Relaxed point defects in SrLaInS3Se (Pmc21)

Each is one defect in a periodic cell, named by the atoms that it adds and removes. Nearby atoms may have rearranged, and its site needn't be the most stable one. Unless it was free, the lattice is the bulk crystal's, which may come from another functional.

Se in place of one La atom (In12La11S36Se13Sr12, charge +3), loosely relaxed in r2SCAN+rVV10:
84
Lattice="0 0 11.6082 12.2076 0 0 0 14.7131 0" pbc="T T T"
S 4.031 14.201 0.093
S 8.175 14.197 0.091
S 0.001 14.106 0.155
In 4.076 9.373 0.625
In 8.132 9.372 0.624
Se 0.003 1.566 0.696
In -0.001 9.416 0.654
S 4.063 5.063 0.811
S 8.144 5.062 0.809
La 4.029 2.257 1.298
La 8.181 2.254 1.297
S 0.001 4.51 1.405
Se 2.028 11.221 1.548
Se 6.102 11.229 1.521
Se 10.174 11.221 1.55
S 1.952 0.942 2.731
S 10.256 0.941 2.738
La 2.111 6.137 2.706
La 6.104 6.055 2.663
La 10.098 6.137 2.704
S 6.104 0.946 2.814
S -0.001 8.137 2.895
S 4.107 8.184 2.911
S 8.099 8.184 2.911
Sr 4.057 13.406 3.082
Sr 8.148 13.407 3.084
Sr 0.001 13.426 3.15
Se 0 4.115 3.622
Se 4.054 3.917 4.06
Se 8.15 3.92 4.055
Sr 2.028 9.583 4.502
Sr 6.103 9.596 4.509
Sr 10.18 9.585 4.502
In 2.115 1.891 5.094
In 10.087 1.889 5.097
In 6.1 2.012 5.141
S 2.039 12.42 5.073
S 6.102 12.432 5.062
S 10.168 12.423 5.073
S 2.019 6.768 5.645
S 6.105 6.756 5.617
S 10.189 6.772 5.644
S 12.206 0.617 5.782
S 4.093 0.591 5.912
S 8.108 0.59 5.911
In 4.084 5.361 6.431
In 8.124 5.359 6.427
In 12.206 5.537 6.596
S 4.062 9.647 6.634
S 8.142 9.645 6.634
S -0.001 9.655 6.68
La 0.001 12.496 7.046
La 4.074 12.482 7.044
La 8.132 12.48 7.043
Se 1.975 3.573 7.267
Se 10.236 3.573 7.268
Se 6.106 3.531 7.384
La 2.056 8.729 8.507
La 6.103 8.655 8.455
La 10.15 8.725 8.505
Sr 0.001 1.394 8.642
S 2.028 13.858 8.633
S 10.181 13.857 8.632
S 4.033 6.575 8.711
S 8.17 6.574 8.708
S 6.105 13.811 8.661
Sr 4.095 1.299 8.903
Sr 8.115 1.294 8.907
S 12.206 6.631 8.865
Se 4.051 10.791 9.843
Se 8.158 10.788 9.842
Se -0.001 10.939 9.916
Sr 2.053 5.191 10.344
Sr 6.103 5.165 10.286
Sr 10.151 5.189 10.341
S 1.765 2.278 10.884
S 6.104 2.325 10.898
S 10.446 2.278 10.886
In 2.208 12.626 10.858
In 10.003 12.625 10.858
In 6.102 12.887 11.031
S 6.105 7.982 11.408
S 2.005 7.956 11.46
S 10.206 7.951 11.462

Se in place of one La atom (In12La11S36Se13Sr12, charge -1), loosely relaxed in r2SCAN+rVV10:
84
Lattice="0 0 11.6082 12.2076 0 0 0 14.7131 0" pbc="T T T"
S 0.054 14.091 0.077
S 4.108 14.084 0.12
S 8.223 14.151 0.119
In 4.036 9.331 0.584
In 12.196 9.349 0.601
In 8.135 9.351 0.601
S 4.053 5.083 0.799
S 8.093 5.104 0.786
S 12.187 5.084 0.765
La 3.953 2.224 1.22
La 8.193 2.292 1.324
Se 2.056 11.121 1.546
Se 11.361 3.009 1.57
Se 10.172 11.146 1.555
Se 6.134 11.169 1.552
La 10.142 5.938 2.664
La 2.047 5.996 2.671
La 6.085 6.024 2.651
S 6.119 0.919 2.833
S 2.077 0.891 2.864
S 10.194 0.924 2.883
S 4.059 8.114 2.874
S 8.138 8.1 2.875
S 12.193 8.074 2.862
Sr 0.043 13.531 3.043
Sr 4.08 13.417 3.1
Sr 8.158 13.408 3.079
Se 4.126 3.947 4.016
Se 12.206 3.902 3.999
Se 8.137 3.924 4.068
Sr 6.104 9.55 4.449
Sr 2.014 9.566 4.435
Sr 10.179 9.55 4.438
S 6.136 12.398 5.049
S 10.199 12.413 5.028
In 2.061 1.836 5.145
S 2.049 12.408 5.055
In 10.186 1.935 5.214
In 6.123 1.957 5.155
S 10.158 6.74 5.616
S 2.014 6.766 5.569
S 6.097 6.759 5.603
S -0.001 0.605 6.025
S 4.124 0.584 5.981
S 8.144 0.601 5.981
In 4.051 5.345 6.377
In 8.116 5.347 6.436
In 12.193 5.378 6.429
S 4.06 9.65 6.576
S 8.136 9.658 6.587
S 12.198 9.654 6.581
La 0.016 12.497 7.029
La 4.096 12.477 7.039
La 8.177 12.489 7.034
Se 1.999 3.561 7.233
Se 6.109 3.535 7.374
Se 10.158 3.539 7.426
La 2.023 8.685 8.439
La 6.087 8.695 8.443
La 10.161 8.706 8.442
S 2.08 13.774 8.616
S 10.194 13.816 8.639
S 4.052 6.591 8.654
S 8.105 6.613 8.688
S 12.196 6.594 8.69
S 6.146 13.784 8.655
Sr 4.139 1.312 8.925
Sr 8.173 1.303 8.974
Sr 0.092 1.26 9.112
Se 12.202 10.727 9.798
Se 4.025 10.754 9.816
Se 8.138 10.808 9.828
Sr 2.053 5.111 10.226
Sr 10.123 5.192 10.242
Sr 6.065 5.145 10.269
S 2.172 2.341 10.755
S 6.166 2.313 10.908
S 10.325 2.388 11.01
In 2.057 12.743 10.963
In 10.254 12.748 10.972
In 6.186 12.787 11
S 1.994 7.91 11.396
S 6.085 7.977 11.378
S 10.159 7.974 11.364

Se in place of one La atom (In12La11S36Se13Sr12, charge -3), relaxed in r2SCAN+rVV10:
84
Lattice="0 0 11.6082 12.2076 0 0 0 14.7131 0" pbc="T T T"
S 2.017 7.934 0.027
S 8.092 14.069 0.119
S 0.018 14.194 0.176
S 4.054 14.158 0.153
In 4.041 9.345 0.65
In 8.124 9.393 0.628
In 0.012 9.389 0.686
S 8.146 5.019 0.785
S 4.079 5.062 0.769
S 12.203 5.068 0.767
La 0.011 2.242 1.232
La 4.061 2.236 1.219
La 8.137 2.194 1.23
Se 1.993 11.221 1.605
Se 6.068 11.177 1.625
Se 10.071 11.166 1.721
La 6.111 6.028 2.61
La 10.196 6.013 2.625
La 2.047 6.097 2.558
S 2.039 0.891 2.808
S 6.097 0.867 2.788
S 10.178 0.859 2.791
S 8.175 8.073 2.861
S 0.015 8.149 2.979
S 4.118 8.142 2.961
Sr 4.062 13.359 3.121
Sr 8.14 13.37 3.134
Sr 12.206 13.356 3.126
Se 4.123 3.858 4.012
Se 8.163 3.863 3.98
Se 12.182 3.856 4.006
Sr 6.258 9.598 4.424
Sr 10.148 9.564 4.45
Sr 2.132 9.407 4.818
S 2.02 12.35 5.046
In 2.043 1.94 5.137
In 6.083 1.914 5.125
In 10.179 1.934 5.119
S 6.125 12.448 5.076
S 10.177 12.404 5.113
S 2.046 6.558 5.438
S 6.168 6.681 5.505
S 10.168 6.686 5.503
S 4.055 0.544 5.907
S 0.006 0.565 5.905
S 8.139 0.565 5.873
In 8.162 5.331 6.381
In 4.107 5.369 6.409
In 12.201 5.357 6.415
S 4.505 9.711 6.555
S 8.238 9.615 6.659
S 11.973 9.691 6.671
La 4.007 12.381 7.08
La 8.132 12.447 7.071
La 0.032 12.477 7.127
Se 2.038 3.479 7.335
Se 6.135 3.478 7.33
Se 10.154 3.487 7.338
Se 1.675 9.833 7.801
La 6.066 8.655 8.492
S 4.175 6.519 8.628
S 12.083 6.531 8.63
La 10.186 8.664 8.632
S 6.079 13.82 8.602
S 10.151 13.864 8.613
S 8.146 6.551 8.675
S 2.031 13.856 8.669
Sr 4.056 1.333 8.876
Sr 8.125 1.309 8.854
Sr 0.002 1.353 8.881
Se 8.028 10.762 9.864
Se 4.1 10.91 9.967
Se 11.862 11.028 10.065
Sr 2.031 5.377 10.164
Sr 6.115 5.131 10.252
Sr 10.163 5.118 10.255
S 6.108 2.288 10.849
S 2.033 2.433 10.832
S 10.161 2.284 10.856
In 6.011 12.684 10.925
In 2.024 12.749 10.988
In 10.183 12.814 11.027
S 6.095 7.938 11.47
S 10.183 7.932 11.506

Se in place of one La atom (In12La11S36Se13Sr12, charge -5), loosely relaxed in r2SCAN+rVV10:
84
Lattice="0 0 11.6082 12.2076 0 0 0 14.7131 0" pbc="T T T"
S 2.039 7.961 0.015
S 8.134 14.099 0.148
S 0.011 14.2 0.188
S 4.052 14.209 0.186
In 8.138 9.409 0.596
In 0.012 9.39 0.68
In 4.059 9.394 0.683
S 8.14 5.016 0.775
S 4.071 5.07 0.771
S 12.202 5.065 0.768
La 0.013 2.226 1.229
La 4.056 2.231 1.227
La 8.138 2.2 1.241
Se 2.029 11.253 1.536
Se 6.146 11.151 1.72
Se 10.103 11.155 1.727
La 6.096 6.014 2.616
La 10.184 6.021 2.615
La 2.033 6.137 2.552
S 2.036 0.886 2.815
S 6.098 0.851 2.784
S 10.178 0.852 2.783
S 8.136 8.033 2.818
S 4.073 8.145 2.986
S -0.001 8.151 2.987
Sr 4.066 13.326 3.147
Sr 8.138 13.346 3.145
Sr 12.206 13.328 3.148
Se 4.123 3.842 4
Se 8.146 3.843 3.957
Se 12.158 3.842 4.001
Sr 6.245 9.595 4.398
Sr 10.036 9.585 4.403
S 2.029 12.298 5.025
In 6.069 1.896 5.12
In 10.197 1.9 5.117
S 6.126 12.438 5.096
S 10.152 12.437 5.098
In 2.03 1.89 5.158
Sr 2.034 9.332 5.157
S 2.037 6.465 5.438
S 6.155 6.638 5.486
S 10.129 6.639 5.487
S 0.006 0.529 5.905
S 4.054 0.527 5.908
S 8.137 0.577 5.868
In 4.116 5.324 6.416
In 8.142 5.297 6.369
In 12.167 5.323 6.416
S 4.545 9.609 6.507
S 11.731 9.616 6.519
S 8.139 9.608 6.637
La 8.137 12.444 7.065
La 0.071 12.295 7.165
La 3.993 12.294 7.161
Se 2.039 3.439 7.341
Se 6.135 3.453 7.337
Se 10.15 3.452 7.338
Se 2.041 10.307 8.161
La 6.067 8.667 8.495
La 10.203 8.665 8.498
S 4.175 6.488 8.622
S 12.102 6.488 8.621
S 6.107 13.855 8.585
S 10.166 13.851 8.592
S 8.133 6.515 8.654
S 2.031 13.911 8.67
Sr 4.068 1.31 8.889
Sr 8.138 1.282 8.859
Sr 12.202 1.311 8.883
Se 8.134 10.711 9.812
Se 4.37 11.049 10.037
Se 11.897 11.037 10.05
Sr 2.035 5.385 10.174
Sr 6.114 5.14 10.258
Sr 10.158 5.141 10.253
S 2.03 2.45 10.835
S 6.119 2.301 10.853
S 10.159 2.303 10.856
In 2.038 12.794 10.954
In 6.089 12.755 10.985
In 10.18 12.759 10.99
S 6.08 7.937 11.487
S 10.2 7.931 11.494

Se in place of one La atom (In12La11S36Se13Sr12, charge +2, atomic moments summing to 0.6 μB), loosely relaxed in r2SCAN+rVV10:
84
Lattice="0 0 11.6082 12.2076 0 0 0 14.7131 0" pbc="T T T"
S 4.049 14.18 0.089
S 8.162 14.178 0.085
S 0.003 14.143 0.168
In 4.07 9.368 0.618
In 8.134 9.368 0.618
Se 0.005 1.623 0.714
In 12.206 9.408 0.653
S 4.051 5.051 0.824
S 8.151 5.053 0.823
S 12.205 4.804 1.128
La 4.029 2.247 1.291
La 8.183 2.247 1.292
Se 6.102 11.21 1.526
Se 2.023 11.229 1.553
Se 10.181 11.23 1.555
S 1.954 0.95 2.727
S 10.254 0.949 2.734
La 2.054 6.037 2.741
La 6.102 6.041 2.669
La 10.151 6.039 2.741
S 6.104 0.946 2.811
S 4.078 8.145 2.889
S 8.123 8.145 2.888
S 12.205 8.123 2.904
Sr 4.05 13.417 3.082
Sr 8.156 13.419 3.084
Sr 0.001 13.446 3.151
Se 4.058 3.92 4.075
Se 8.147 3.926 4.069
Se -0.001 4.002 4.058
Sr 2.028 9.57 4.485
Sr 6.102 9.582 4.481
Sr 10.175 9.571 4.484
S 6.104 12.429 5.04
In 2.05 1.978 5.085
In 10.155 1.975 5.085
S 2.037 12.411 5.066
S 10.171 12.413 5.067
In 6.105 1.969 5.163
S 6.101 6.76 5.627
S 2.05 6.782 5.672
S 10.153 6.787 5.673
S 0 0.606 5.811
S 4.055 0.602 5.879
S 8.151 0.599 5.882
In 4.086 5.359 6.456
In 8.119 5.361 6.452
In 12.205 5.449 6.487
S 4.069 9.657 6.618
S 8.133 9.657 6.619
S 12.205 9.67 6.666
La 0.002 12.503 7.045
La 4.079 12.493 7.026
La 8.128 12.493 7.026
Se 2.041 3.548 7.371
Se 6.108 3.52 7.389
Se 10.179 3.553 7.364
La 6.102 8.654 8.446
La 2.052 8.69 8.469
La 10.151 8.691 8.468
S 6.105 13.831 8.632
S 2.038 13.86 8.625
S 10.174 13.859 8.623
Sr 0.002 1.395 8.657
S 4.042 6.574 8.735
S 8.161 6.573 8.733
S 12.204 6.607 8.771
Sr 4.091 1.314 8.878
Sr 8.122 1.309 8.883
Se 4.063 10.807 9.828
Se 8.146 10.808 9.831
Se 0.001 10.973 9.912
Sr 6.102 5.158 10.302
Sr 1.99 5.192 10.384
Sr 10.212 5.192 10.385
S 1.773 2.259 10.896
S 6.106 2.315 10.897
S 10.439 2.26 10.897
In 2.199 12.633 10.856
In 10.017 12.634 10.857
In 6.105 12.84 10.989
S 2.002 7.997 11.416
S 6.103 7.982 11.402
S 10.205 7.994 11.417

Se in place of one La atom (In12La11S36Se13Sr12, charge -2, atomic moments summing to 0.7 μB), loosely relaxed in r2SCAN+rVV10:
84
Lattice="0 0 11.6082 12.2076 0 0 0 14.7131 0" pbc="T T T"
S 2.009 7.9 0.045
S 4.064 14.146 0.145
S 8.113 14.082 0.128
S 0.011 14.165 0.163
In 4.032 9.321 0.627
In 8.121 9.369 0.604
In 0.004 9.347 0.677
S 8.14 5.033 0.793
S 4.09 5.062 0.774
S 12.189 5.066 0.778
La 0.004 2.239 1.232
La 4.065 2.237 1.225
La 8.136 2.198 1.245
Se 1.995 11.191 1.605
Se 6.044 11.168 1.572
Se 10.11 11.159 1.645
La 6.109 6.014 2.638
La 10.189 6.012 2.641
La 2.045 6.065 2.57
S 2.036 0.884 2.816
S 6.098 0.865 2.811
S 10.177 0.859 2.809
S 4.128 8.127 2.933
S 8.166 8.102 2.859
S 12.198 8.136 2.972
Sr 4.066 13.362 3.119
Sr 8.141 13.367 3.123
Sr 12.202 13.358 3.118
Se 4.12 3.859 4.012
Se 8.169 3.882 3.999
Se 12.176 3.864 4.012
Sr 10.163 9.548 4.487
Sr 6.206 9.568 4.45
Sr 2.113 9.455 4.629
In 2.038 1.948 5.141
In 6.08 1.915 5.141
In 10.174 1.938 5.131
S 2.019 12.36 5.05
S 6.117 12.406 5.077
S 10.185 12.377 5.108
S 2.049 6.619 5.446
S 6.155 6.703 5.535
S 10.173 6.718 5.549
S 4.049 0.54 5.908
S 0.005 0.566 5.907
S 8.136 0.552 5.874
In 8.155 5.334 6.397
In 0.019 5.368 6.408
In 4.083 5.374 6.399
S 4.298 9.653 6.543
S 0.001 9.626 6.702
S 8.198 9.623 6.66
La 4 12.403 7.084
La 0.043 12.491 7.117
La 8.133 12.464 7.075
Se 2.038 3.495 7.336
Se 6.133 3.483 7.33
Se 10.15 3.496 7.338
Se 1.808 10.001 8.134
La 6.022 8.633 8.469
S 4.155 6.509 8.628
S 12.107 6.525 8.635
La 10.216 8.624 8.557
S 6.074 13.822 8.62
S 10.158 13.861 8.626
S 8.137 6.575 8.675
S 2.031 13.891 8.681
Sr 8.124 1.325 8.851
Sr 4.06 1.364 8.872
Sr 12.206 1.378 8.878
Se 8.037 10.785 9.862
Se 4.003 10.862 9.9
Se 11.954 10.954 9.99
Sr 2.031 5.353 10.177
Sr 6.111 5.132 10.25
Sr 10.163 5.123 10.256
S 2.033 2.418 10.842
S 6.114 2.29 10.855
S 10.153 2.285 10.859
In 6.058 12.721 10.934
In 2.034 12.779 11.003
In 10.176 12.795 10.995
S 6.088 7.948 11.421
S 10.177 7.95 11.445

Se in place of one In atom (In11La12S36Se13Sr12, charge +1), loosely relaxed in r2SCAN+rVV10:
84
Lattice="0 0 11.6082 12.2076 0 0 0 14.7131 0" pbc="T T T"
S 4.06 14.104 0.148
S 8.136 14.104 0.147
S 12.202 14.091 0.112
In 4.088 9.384 0.633
In 8.12 9.384 0.632
Se 12.206 9.353 0.596
S 12.205 5.034 0.814
S 4.049 5.079 0.796
S 8.158 5.077 0.798
La 4.065 2.234 1.247
La 8.135 2.232 1.248
La 12.206 2.207 1.246
Se 2.008 11.119 1.556
Se 10.191 11.125 1.551
Se 6.101 11.187 1.594
La 2.033 6.005 2.664
La 6.104 6.017 2.663
La 10.172 6.002 2.667
S 2.036 0.894 2.832
S 6.1 0.919 2.846
S 10.168 0.893 2.831
S 12.206 8.151 2.806
S 4.068 8.117 2.869
S 8.141 8.115 2.869
Sr 4.086 13.418 3.125
Sr 8.116 13.418 3.124
Sr 12.205 13.378 3.075
Se 4.068 3.917 4.034
Se 8.136 3.916 4.036
Se 12.205 3.911 4.033
Sr 2.037 9.558 4.462
Sr 6.105 9.552 4.476
Sr 10.168 9.558 4.463
S 2.045 12.407 5.038
S 10.158 12.408 5.039
S 6.102 12.4 5.076
In 2.043 1.965 5.155
In 6.103 1.969 5.179
In 10.162 1.965 5.153
S 2.02 6.762 5.583
S 6.103 6.754 5.616
S 10.186 6.761 5.587
S 4.069 0.597 5.932
S 8.136 0.596 5.933
S 12.205 0.613 5.925
In 0 5.346 6.402
In 4.06 5.364 6.415
In 8.146 5.362 6.417
S -0.001 9.697 6.609
S 4.067 9.663 6.614
S 8.138 9.664 6.614
La -0.001 12.539 6.989
La 4.068 12.492 7.052
La 8.136 12.491 7.053
Se 2.043 3.553 7.356
Se 6.104 3.56 7.373
Se 10.168 3.552 7.357
La 2.021 8.686 8.441
La 10.185 8.685 8.442
La 6.104 8.69 8.47
S 0 6.585 8.668
S 4.048 6.609 8.711
S 8.156 6.607 8.712
S 2.022 13.78 8.653
S 6.101 13.797 8.662
S 10.183 13.782 8.65
Sr 4.066 1.324 8.902
Sr 8.136 1.324 8.901
Sr 12.205 1.319 8.903
Se 0.006 10.656 9.88
Se 4.049 10.773 9.872
Se 8.163 10.775 9.871
Sr 2.012 5.129 10.267
Sr 10.193 5.129 10.266
Sr 6.102 5.154 10.276
S 2.032 2.29 10.864
S 6.101 2.303 10.873
S 10.169 2.29 10.866
In 2.044 12.742 10.985
In 10.15 12.745 10.982
In 6.096 12.751 10.989
S 6.107 7.962 11.417
S 1.915 7.98 11.467
S 10.293 7.984 11.459

Sr in place of one S atom (In12La12S35Se12Sr13, charge +2), relaxed in r2SCAN+rVV10:
84
Lattice="0 0 11.6082 12.2076 0 0 0 14.7131 0" pbc="T T T"
S 8.139 14.083 0.149
S 4.103 14.163 0.124
S 12.171 14.16 0.125
S 4.134 5.078 0.644
S 12.152 5.077 0.645
In 8.141 9.335 0.605
In 4.111 9.384 0.666
In 12.17 9.385 0.675
S 8.138 5.069 0.794
La 0.011 2.275 1.223
La 4.052 2.278 1.231
La 8.135 2.252 1.255
Se 2.037 11.21 1.467
Se 6.091 11.152 1.605
Se 10.191 11.152 1.607
La 2.038 6.063 2.237
La 6.095 6.039 2.614
La 10.184 6.042 2.605
S 2.033 0.943 2.8
S 6.09 0.928 2.838
S 10.182 0.928 2.834
S 8.141 8.122 2.877
S 0.09 8.076 3.007
S 3.987 8.082 2.998
Sr 8.136 13.376 3.129
Sr 4.086 13.464 3.091
Sr 12.189 13.466 3.094
Se 0.176 4.169 3.925
Se 3.867 4.169 3.919
Se 8.119 3.82 4.089
Sr 2.038 9.905 4.253
Sr 6.093 9.529 4.485
Sr 10.189 9.529 4.488
In 2.031 2.128 5.071
S 6.072 12.368 5.083
S 10.203 12.368 5.084
S 2.035 12.604 5.055
In 6.216 1.806 5.2
In 10.066 1.805 5.192
S 6.139 6.715 5.584
S 10.144 6.705 5.573
S 8.14 0.4 5.939
S 0.014 0.723 5.944
S 4.054 0.734 5.951
Sr 2.037 6.645 6.002
In 8.137 5.413 6.374
In 4.571 4.865 6.532
In 11.699 4.865 6.528
S 0.198 9.561 6.549
S 3.874 9.564 6.546
S 8.142 9.622 6.602
La 0.009 12.478 7.035
La 4.061 12.479 7.034
La 8.138 12.411 7.092
Se 2.011 3.792 7.289
Se 6.403 3.342 7.495
Se 9.864 3.349 7.474
La 6.074 8.677 8.437
La 10.203 8.686 8.444
S 0.093 6.688 8.522
S 3.974 6.691 8.526
S 2.034 13.823 8.627
S 6.083 13.753 8.646
S 10.196 13.758 8.643
S 8.143 6.626 8.667
La 2.038 8.963 8.773
Sr 4.097 1.305 8.932
Sr 12.18 1.312 8.923
Sr 8.134 1.134 9.065
Se 4.169 10.837 9.846
Se 8.152 10.765 9.862
Se 12.121 10.838 9.85
Sr 2.036 5.176 10.135
Sr 6.124 5.155 10.206
Sr 10.157 5.155 10.209
S 2.034 2.338 10.817
S 6.111 2.311 10.893
S 10.16 2.313 10.885
In 6.107 12.721 10.99
In 10.169 12.716 10.984
In 2.034 12.927 10.989
S 10.212 7.946 11.432
S 6.074 7.951 11.425
S 2.035 7.972 11.482

Sr in place of one S atom (In12La12S35Se12Sr13, charge +4), loosely relaxed in r2SCAN+rVV10:
84
Lattice="0 0 11.6082 12.2076 0 0 0 14.7131 0" pbc="T T T"
S 4.123 14.164 0.14
S 12.151 14.164 0.14
S 8.137 14.087 0.164
In 8.14 9.323 0.606
S 4.105 5.049 0.695
S 12.17 5.05 0.696
In 4.125 9.391 0.675
In 12.155 9.39 0.68
S 8.139 5.081 0.813
La -0.001 2.247 1.21
La 4.07 2.247 1.209
La 8.136 2.265 1.252
Se 2.032 11.218 1.399
Se 6.085 11.15 1.593
Se 10.184 11.148 1.593
La 2.035 6.083 2.266
La 6.093 6.06 2.618
La 10.184 6.058 2.624
S 6.096 0.945 2.835
S 10.179 0.948 2.836
S 2.035 0.982 2.823
S 8.137 8.121 2.897
S 0.114 8.094 3.033
S 3.953 8.095 3.032
Sr 8.138 13.383 3.136
Sr 4.099 13.474 3.104
Sr 12.174 13.476 3.105
Se 0.154 4.253 4.045
Se 3.91 4.262 4.046
Se 8.132 3.863 4.125
Sr 2.035 10.014 4.182
Sr 6.085 9.554 4.482
Sr 10.19 9.553 4.482
In 2.035 1.982 5.134
S 6.081 12.38 5.084
S 10.195 12.38 5.087
S 2.033 12.654 5.065
In 6.21 1.819 5.185
In 10.069 1.822 5.185
S 6.11 6.754 5.633
S 10.169 6.753 5.626
S 8.139 0.461 5.993
S 4.081 0.692 5.962
S 12.197 0.692 5.962
Sr 2.042 7.039 5.98
In 8.141 5.423 6.386
In 4.538 4.936 6.528
In 11.743 4.94 6.528
S 0.239 9.553 6.547
S 3.83 9.554 6.546
S 8.138 9.601 6.606
La 4.075 12.476 7.024
La 12.202 12.476 7.026
La 8.138 12.409 7.089
Se 2.036 3.73 7.209
Se 6.3 3.373 7.461
Se 9.982 3.374 7.459
S 0.13 6.606 8.449
S 3.935 6.607 8.448
La 6.082 8.665 8.421
La 10.193 8.668 8.425
S 6.091 13.749 8.644
S 2.034 13.786 8.626
S 10.185 13.75 8.643
S 8.139 6.611 8.685
La 2.033 9.072 8.866
Sr 4.095 1.264 8.955
Sr 12.179 1.264 8.955
Sr 8.137 1.137 9.066
Se 4.214 10.825 9.832
Se 12.063 10.827 9.836
Se 8.14 10.721 9.856
Sr 2.033 5.132 10.154
Sr 6.115 5.153 10.236
Sr 10.162 5.152 10.234
S 2.033 2.313 10.823
S 6.113 2.315 10.883
S 10.161 2.315 10.885
In 6.129 12.721 10.985
In 10.147 12.72 10.984
In 2.033 12.995 11.007
S 6.058 7.93 11.437
S 10.224 7.929 11.439
S 2.039 7.95 11.48

Sr in place of one S atom (In12La12S35Se12Sr13, charge -2), relaxed in r2SCAN+rVV10:
84
Lattice="0 0 11.6082 12.2076 0 0 0 14.7131 0" pbc="T T T"
S 8.151 14.214 0.195
S 11.725 14.368 0.431
S 4.59 14.358 0.482
In 4.16 9.436 0.571
In 12.106 9.443 0.568
In 8.123 9.454 0.601
S 0.06 5.195 0.695
S 4.034 5.198 0.74
S 8.132 5.159 0.748
Se 2.036 11.245 1.159
La 4.152 2.349 1.29
La 8.148 2.371 1.253
La 12.155 2.353 1.278
Se 10.116 11.194 1.629
Se 6.166 11.193 1.658
La 10.157 6.147 2.525
La 6.098 6.089 2.648
S 2.028 1.002 2.69
La 2.043 5.976 2.681
S 0.048 8.179 2.79
S 4.004 8.173 2.801
S 6.223 1.06 2.918
S 10.112 1.077 2.921
S 8.123 8.167 2.863
Sr 8.146 13.471 3.182
Sr 4.134 13.632 3.293
Sr 12.165 13.608 3.26
Se 12.068 4.098 3.839
Se 4.253 3.972 3.862
Se 8.202 4.09 3.971
Sr 2.022 9.632 4.344
Sr 6.092 9.589 4.434
Sr 10.161 9.652 4.381
S 2.045 12.412 4.992
S 6.126 12.417 5.115
S 10.159 12.426 5.107
In 6.154 2.047 5.215
In 10.147 1.875 5.278
In 2.043 2.31 5.436
S 1.944 6.677 5.497
S 10.047 6.908 5.518
S 5.902 6.767 5.588
S 12.153 0.505 5.891
S 4.176 0.612 5.895
S 8.128 0.58 5.976
In 7.977 5.545 6.249
In 11.985 5.484 6.154
S 4.064 9.712 6.542
S 8.143 9.691 6.536
S 12.165 9.696 6.535
In 3.895 4.9 6.629
La 0.028 12.525 7.086
La 4.061 12.545 7.094
La 8.139 12.51 7.102
Se 10.404 3.595 7.284
Se 6.534 3.523 7.437
La 2.04 8.294 7.919
La 6.132 8.688 8.371
La 10.134 8.701 8.368
S 12.154 6.474 8.546
S 2.06 14.015 8.493
S 8.161 6.61 8.61
S 6.14 13.929 8.642
S 10.148 13.904 8.628
Sr 12.084 1.37 8.745
Sr 4.265 1.505 8.683
S 4.15 6.703 8.753
Sr 8.168 1.342 8.951
Se 8.142 10.748 9.748
In 2.039 10.879 9.728
Se 11.554 11.019 9.844
Se 4.727 11.035 9.858
Sr 6.129 5.229 10.243
Sr 10.158 5.203 10.225
Sr 2.07 5.351 10.266
Se 2.059 2.354 10.638
S 10.154 2.43 10.836
S 6.148 2.437 10.852
S 1.988 8.322 10.963
In 6.225 12.854 11.025
In 10.067 12.855 11.01
Sr 2.067 13.907 11.312
S 6.134 8.003 11.391
S 10.144 7.986 11.374

Sr in place of one S atom (In12La12S35Se12Sr13, charge -4), loosely relaxed in r2SCAN+rVV10:
84
Lattice="0 0 11.6082 12.2076 0 0 0 14.7131 0" pbc="T T T"
S 8.142 14.278 0.225
S 4.408 14.373 0.321
S 11.871 14.377 0.319
In 4.117 9.511 0.621
In 8.144 9.473 0.64
In 12.177 9.518 0.623
S 0.018 5.219 0.723
S 4.068 5.217 0.717
S 8.147 5.197 0.808
La 4.11 2.336 1.234
La 12.16 2.337 1.236
La 8.14 2.386 1.287
Se 2.042 11.228 1.677
Se 6.158 11.254 1.657
Se 10.123 11.258 1.664
La 2.044 5.959 2.616
S 2.033 1.015 2.737
La 6.103 6.09 2.682
La 10.193 6.093 2.682
S 0.045 8.182 2.78
S 4.043 8.179 2.783
S 6.161 1.012 2.856
S 10.112 1.01 2.859
S 8.144 8.175 2.882
Sr 8.138 13.485 3.181
Sr 4.096 13.578 3.204
Sr 12.178 13.577 3.205
Se 4.296 3.948 3.794
Se 11.984 3.938 3.802
Se 8.143 3.994 4.006
Sr 2.043 9.681 4.321
Sr 6.117 9.559 4.462
Sr 10.176 9.561 4.456
S 6.115 12.398 5.084
S 10.158 12.399 5.089
S 2.034 12.482 5.071
In 6.153 2.041 5.18
In 10.132 2.036 5.184
S 2.039 6.767 5.196
In 2.038 2.206 5.302
S 6.04 6.753 5.585
S 10.253 6.751 5.585
S 4.208 0.575 5.899
S 8.138 0.586 5.896
S 12.079 0.572 5.895
In 8.142 5.561 6.314
In 0.224 4.882 6.532
In 3.818 4.856 6.532
S 4.099 9.708 6.556
S 8.145 9.713 6.608
S 12.181 9.708 6.559
La 0.009 12.593 7.06
La 4.06 12.593 7.061
La 8.137 12.554 7.065
Se 6.315 3.52 7.44
Se 9.965 3.511 7.441
La 2.039 7.924 7.585
La 6.091 8.76 8.439
La 10.187 8.758 8.446
S 2.034 14.076 8.434
S 6.148 13.938 8.628
S 10.124 13.934 8.63
Sr 12.041 1.448 8.749
Sr 4.228 1.452 8.745
S 8.141 6.71 8.663
S 4.21 6.691 8.774
S 12.08 6.707 8.791
Sr 8.134 1.411 8.899
In 2.037 10.597 9.096
Se 8.144 10.922 9.833
Se 4.505 11.153 9.963
Se 11.787 11.151 9.968
Sr 6.162 5.252 10.265
Sr 10.128 5.258 10.268
Sr 2.04 5.463 10.312
Se 2.032 2.473 10.579
S 6.154 2.449 10.869
S 10.119 2.453 10.865
S 2.047 8.479 10.955
In 6.223 12.924 11.022
In 10.061 12.917 11.025
Sr 2.036 13.286 11.139
S 6.136 8.1 11.367
S 10.155 8.103 11.381
